Relaxed surfaces of Rb6As2TeSe3S4 (Cm)

Miller indices refer to the conventional cell with roughly a = 12.0 Å, b = 11.4 Å, c = 8.4 Å, beta = 90.5°. A slab's termination, or an adsorbate's site, needn't be the most stable one. Unless it was free, the lattice is the bulk crystal's, which may come from another functional.

A (010) slab (4 As, 12 Rb, 8 S, 6 Se and 2 Te atoms), relaxed in r2SCAN with the first 8 atoms held:
32
Lattice="8.138 0 0 0.174 11.9875 0 0 0 26.7404" pbc="T T F"
S 6.928 3.31 12.295
Se 3.002 8.681 12.429
Rb 4.357 5.519 13.045
Rb 8.123 6.506 13.07
Rb 8.036 0.512 13.67
Rb 4.444 11.513 13.695
Se 2.915 2.688 14.311
S 7.015 9.303 14.445
Rb 4.408 5.598 8.208
Rb 8.216 6.642 8.228
Se 3.017 8.668 8.583
S 6.915 3.535 8.719
Se 0.969 1.034 10.384
Rb 4.334 1.963 10.391
As 8.124 3.115 10.482
Te 1.89 4.855 10.537
S 5.879 7.325 10.514
As 4.321 8.89 10.517
S 5.317 10.801 10.533
Rb 0.279 9.796 10.594
Rb 0.192 3.802 16.146
S 5.792 1.331 16.226
As 4.234 2.896 16.223
S 5.23 4.808 16.208
Te 1.977 10.849 16.203
Rb 4.421 7.956 16.349
As 8.211 9.109 16.258
Se 1.056 7.028 16.356
S 7.002 9.529 18.022
Se 2.93 2.675 18.157
Rb 8.129 0.648 18.512
Rb 4.495 11.592 18.532
